Orthorhombic LaPtGa2 from first principles

The starting structure is a guess, made by putting other elements into another crystal's structure, and relaxing or resizing it with learned potentials.

The geometry is from r2SCAN (our DFT code, 500 eV cutoff) under symmetry constraints. Single-point runs followed with the hybrid HSE06 (our DFT code). Values from PBEsol (our DFT code) and the machine-learned potential MACE-MPA-0 follow a separate relaxation.

Computing times, on virtual CPUs of a shared AMD EPYC server
Method | k-points | One run
r2SCAN (our DFT code) | 9×9×9 | 2 min on 1 CPU
r2SCAN (VASP) | 9×9×9 | not given
PBEsol (our DFT code) | 9×9×9 | 79 s on 1 CPU
r2SCAN+SOC (our DFT code) | 9×9×9 | 80 s on 4 CPUs
mTASK (VASP) | 9×9×9 | not given
HSE06 (our DFT code) | 9×9×9 | 57 s on 16 CPUs
MACE-MPA-0 | n/a | under 1 s on 1 CPU
One run is the wall time to compute the 8-atom cell from scratch, at fixed geometry with those k-points, plus any analysis of its bands, orbitals and charges, which differs between methods.

HSE06 tends to make a metal's bands too wide and its moments too large, so a GGA is often nearer to measurement. The density of states is a broadened average over interpolated bands, and can be 20% or more from the value at the Fermi level itself.

Property | Method and value
Formation energy (eV/atom) | r2SCAN gives −1.016, PBEsol gives −0.917, MACE-MPA-0 gives −0.928
Volume per atom (Å³) | r2SCAN gives 21.30, PBEsol gives 20.77, MACE-MPA-0 gives 21.67
Bulk modulus (GPa) | PBEsol gives 102, MACE-MPA-0 gives 80
Density of states at E_F (states/eV per atom) | r2SCAN gives 0.59, HSE06 gives 0.50, PBEsol gives 0.66
Shear modulus (GPa) | PBEsol gives 34, MACE-MPA-0 gives 31
Debye temperature from elasticity (K) | PBEsol gives 229, MACE-MPA-0 gives 221
Highest phonon at Γ (cm⁻¹) | PBEsol gives 228, MACE-MPA-0 gives 194

It has no band gap in r2SCAN. It has none in HSE06 either.

At 0 K, PBEsol finds no imaginary vibration at the zone centre.

The crystal is orthorhombic (Cmcm). Its primitive cell in extended XYZ format, in Å:
8
Lattice="4.4084 0 0 0 0 4.3055 2.2042 -8.9757 0" pbc="T T T"
Ga 2.204 -0.646 3.229
Ga 4.408 -8.33 1.076
Ga 4.408 -4.466 3.229
Ga 2.204 -4.509 1.076
La 2.204 -7.017 3.229
La 4.408 -1.959 1.076
Pt 2.204 -3.14 3.229
Pt 4.408 -5.835 1.076